Computed properties of Pt4Cd (R-3m)

Pt4Cd was modelled from Pt4Au (R-3m; itself a constructed crystal) by replacing Au by Cd.

The geometry is from r2SCAN (our DFT code, 500 eV cutoff) under symmetry constraints. Values from the hybrid HSE06 (our DFT code), PBEsol (our DFT code) and the machine-learned potential PET-OMAD-S follow a separate relaxation.

Computing times, on virtual CPUs of a shared AMD EPYC server
Method | k-points | One run
r2SCAN (our DFT code) | 15×15×15 | 2.8 min on 1 CPU
PBEsol (our DFT code) | 15×15×15 | 89 s on 1 CPU
OFR2 (VASP) | 15×15×15 | not given
r2SCAN+D3(BJ)-ATM (our DFT code) | 15×15×15 | 83 s on 1 CPU
HSE06 (our DFT code) | 12×12×12 | 33 s on 16 CPUs
PET-OMAD-S | n/a | under 1 s on 1 CPU
One run is the wall time to compute the 5-atom cell from scratch, at fixed geometry with those k-points, plus any analysis of its bands, orbitals and charges, which differs between methods.

HSE06 tends to make a metal's bands too wide and its moments too large, so a GGA is often nearer to measurement. The density of states is a broadened average over interpolated bands, and can be 20% or more from the value at the Fermi level itself.

Property | Method and value
Formation energy (eV/atom) | r2SCAN gives −0.082, HSE06 gives −0.108, PBEsol gives −0.063, PET-OMAD-S gives −0.054
Volume per atom (Å³) | r2SCAN gives 15.89, HSE06 gives 15.78, PBEsol gives 15.59, PET-OMAD-S gives 15.59
Bulk modulus (GPa) | PBEsol gives 236, PET-OMAD-S gives 218
Density of states at E_F (states/eV per atom) | r2SCAN gives 1.14, HSE06 gives 0.83, PBEsol gives 1.22
Shear modulus (GPa) | PBEsol gives 62, PET-OMAD-S gives 48
Debye temperature from elasticity (K) | PBEsol gives 242, PET-OMAD-S gives 214
Highest phonon at Γ (cm⁻¹) | r2SCAN gives 184, PBEsol gives 187, PET-OMAD-S gives 183

It has no band gap in r2SCAN, and the states at the Fermi level are mainly Pt d. It has none in HSE06 either.

At 0 K, r2SCAN finds no imaginary vibration at the zone centre.

The crystal is trigonal (R-3m). Its primitive cell in POSCAR format:
Pt4Cd
1.0
1.4121 2.4458 0
-1.4121 2.4458 0
0 -1.6306 11.4986
Pt Cd
4 1
Direct
0.1995 0.1995 0.5985
0.8005 0.8005 0.4015
0.4007 0.4007 0.202
0.5993 0.5993 0.798
0 0 0